Relaxed surfaces of GdTaO4 (P2/c)

Miller indices refer to the conventional cell with roughly a = 5.2 Å, b = 5.5 Å, c = 5.4 Å, beta = 96.6°. A slab's termination, or an adsorbate's site, needn't be the most stable one. Unless it was free, the lattice is the bulk crystal's, which may come from another functional.

A (010) slab with H2O added as an adsorbate (8 Gd, 2 H, 33 O and 8 Ta atoms), relaxed in r2SCAN with the first 16 atoms held:
51
Lattice="4.5445 5.3193 0 -5.7887 5.3193 0 0 0 25.4423" pbc="T T F"
O 1.143 2.928 6.429
O -2.075 5.062 6.429
O 3.094 5.062 6.431
O 0.518 8.247 6.43
Gd -0.159 1.34 7.339
Gd -0.779 6.657 7.339
Ta -3.052 3.997 7.558
Ta 2.117 3.995 7.559
O -1.683 2.732 8.278
O -4.425 5.258 8.277
O 0.743 5.257 8.278
O -2.303 8.051 8.279
O 1.101 2.617 9.105
O -2.042 5.372 9.104
O 3.125 5.372 9.106
O 0.476 7.934 9.106
Ta -3.366 6.653 9.781
Ta 1.801 6.653 9.779
Gd -0.472 3.993 10.159
Gd -1.094 9.314 10.163
O -1.573 2.148 10.97
O -4.54 5.842 10.971
O 0.63 5.838 10.97
O -2.197 7.471 10.97
O -1.885 4.811 11.948
O 0.933 3.178 11.987
O 3.273 4.806 11.973
O 0.315 8.51 11.979
Gd -0.168 1.336 12.785
Gd -0.777 6.653 12.774
Ta -3.042 4.006 13.157
Ta 2.104 3.999 13.171
O -1.731 2.725 13.832
O -4.382 5.285 13.848
O 0.792 5.287 13.841
O -2.353 8.035 13.847
O -1.992 5.412 14.602
O 3.184 5.388 14.643
O 1.063 2.6 14.708
O 0.436 7.928 14.675
Ta -3.353 6.663 15.366
Ta 1.814 6.651 15.368
Gd -1.084 9.322 15.58
Gd -0.514 4.037 15.679
O -1.721 2.339 16.508
O -4.251 5.532 16.532
O 0.872 5.597 16.526
O -2.329 7.681 16.518
H -2.619 4.997 17.622
O -1.647 5.005 17.64
H -1.415 5.938 17.738

A (010) slab with NH3 added as an adsorbate (8 Gd, 3 H, 1 N, 32 O and 8 Ta atoms), relaxed in r2SCAN with the first 16 atoms held:
52
Lattice="4.5445 5.3193 0 -5.7887 5.3193 0 0 0 25.4423" pbc="T T F"
O 1.143 2.928 6.429
O -2.075 5.062 6.429
O 3.094 5.062 6.431
O 0.518 8.247 6.43
Gd -0.159 1.34 7.339
Gd -0.779 6.657 7.339
Ta -3.052 3.997 7.558
Ta 2.117 3.995 7.559
O -1.683 2.732 8.278
O -4.425 5.258 8.277
O 0.743 5.257 8.278
O -2.303 8.051 8.279
O 1.101 2.617 9.105
O -2.042 5.372 9.104
O 3.125 5.372 9.106
O 0.476 7.934 9.106
Ta -3.364 6.654 9.78
Ta 1.803 6.654 9.781
Gd -0.471 3.995 10.164
Gd -1.091 9.313 10.16
O -1.568 2.148 10.971
O -4.536 5.84 10.968
O 0.633 5.839 10.972
O -2.193 7.468 10.971
O 0.944 3.185 11.99
O -1.887 4.804 11.965
O 3.286 4.812 11.963
O 0.316 8.501 11.982
Gd -0.15 1.331 12.782
Gd -0.78 6.653 12.782
Ta -3.052 3.997 13.169
Ta 2.129 4.002 13.167
O -1.717 2.716 13.845
O -4.36 5.292 13.841
O -2.344 8.04 13.839
O 0.795 5.282 13.851
O -1.965 5.383 14.622
O 3.182 5.411 14.634
O 1.077 2.607 14.703
O 0.452 7.925 14.694
Ta -3.327 6.642 15.369
Ta 1.817 6.668 15.379
Gd -0.455 4.002 15.583
Gd -1.116 9.357 15.669
O -1.722 2.381 16.526
O -4.228 5.555 16.532
O 0.889 5.558 16.535
O -2.286 7.615 16.514
H 2.655 5.115 17.763
N 3.626 4.82 17.858
H 4.144 5.585 18.275
H -2.145 9.349 18.493

A (010) slab with NH3 added as an adsorbate (8 Gd, 3 H, 1 N, 32 O and 8 Ta atoms), relaxed in r2SCAN with the first 16 atoms held:
52
Lattice="4.5445 5.3193 0 -5.7887 5.3193 0 0 0 25.4423" pbc="T T F"
O 1.143 2.928 6.429
O -2.075 5.062 6.429
O 3.094 5.062 6.431
O 0.518 8.247 6.43
Gd -0.159 1.34 7.339
Gd -0.779 6.657 7.339
Ta -3.052 3.997 7.558
Ta 2.117 3.995 7.559
O -1.683 2.732 8.278
O -4.425 5.258 8.277
O 0.743 5.257 8.278
O -2.303 8.051 8.279
O 1.101 2.617 9.105
O -2.042 5.372 9.104
O 3.125 5.372 9.106
O 0.476 7.934 9.106
Ta -3.366 6.652 9.779
Ta 1.8 6.652 9.781
Gd -0.473 3.994 10.164
Gd -1.093 9.313 10.159
O -1.574 2.149 10.97
O -4.539 5.84 10.968
O 0.628 5.839 10.972
O -2.197 7.469 10.97
O 0.939 3.185 11.985
O -1.893 4.804 11.964
O 3.282 4.811 11.959
O 0.309 8.5 11.979
Gd -0.157 1.333 12.779
Gd -0.789 6.654 12.779
Ta -3.063 3.998 13.165
Ta 2.124 4.002 13.163
O -1.728 2.718 13.842
O -4.373 5.29 13.839
O 0.785 5.281 13.845
O -2.353 8.041 13.837
O -1.975 5.387 14.621
O 3.168 5.412 14.626
O 1.065 2.604 14.694
O 0.438 7.926 14.689
Ta -3.335 6.643 15.368
Ta 1.799 6.666 15.37
Gd -0.47 3.999 15.572
Gd -1.132 9.362 15.668
O -1.734 2.374 16.519
O -4.237 5.555 16.528
O 0.867 5.559 16.524
O -2.306 7.626 16.514
N 3.569 4.903 17.812
H 2.554 4.955 17.77
H 3.902 5.835 18.034
H -1.978 9.607 18.58

A (010) slab (8 Gd, 32 O and 8 Ta atoms), relaxed in r2SCAN with the first 16 atoms held:
48
Lattice="4.5445 5.3193 0 -5.7887 5.3193 0 0 0 25.4423" pbc="T T F"
O 1.143 2.928 6.429
O -2.075 5.062 6.429
O 3.094 5.062 6.431
O 0.518 8.247 6.43
Gd -0.159 1.34 7.339
Gd -0.779 6.657 7.339
Ta -3.052 3.997 7.558
Ta 2.117 3.995 7.559
O -1.683 2.732 8.278
O -4.425 5.258 8.277
O 0.743 5.257 8.278
O -2.303 8.051 8.279
O 1.101 2.617 9.105
O -2.042 5.372 9.104
O 3.125 5.372 9.106
O 0.476 7.934 9.106
Ta -3.365 6.654 9.78
Ta 1.801 6.653 9.78
Gd -0.471 3.994 10.161
Gd -1.093 9.314 10.161
O -1.572 2.15 10.969
O -4.536 5.839 10.97
O 0.631 5.839 10.97
O -2.194 7.469 10.97
O 0.942 3.18 11.972
O -1.884 4.809 11.973
O 3.283 4.811 11.972
O 0.32 8.499 11.973
Gd -0.159 1.336 12.781
Gd -0.782 6.653 12.782
Ta -3.054 3.995 13.163
Ta 2.113 3.995 13.163
O -1.729 2.714 13.837
O -4.379 5.276 13.837
O 0.787 5.275 13.837
O -2.351 8.033 13.836
O 1.053 2.599 14.664
O -1.994 5.392 14.664
O 3.172 5.391 14.663
O 0.431 7.919 14.664
Ta -3.365 6.655 15.383
Ta 1.802 6.655 15.384
Gd -0.469 3.994 15.603
Gd -1.093 9.315 15.603
O -1.767 2.401 16.512
O -4.342 5.589 16.512
O 0.826 5.588 16.512
O -2.39 7.722 16.512
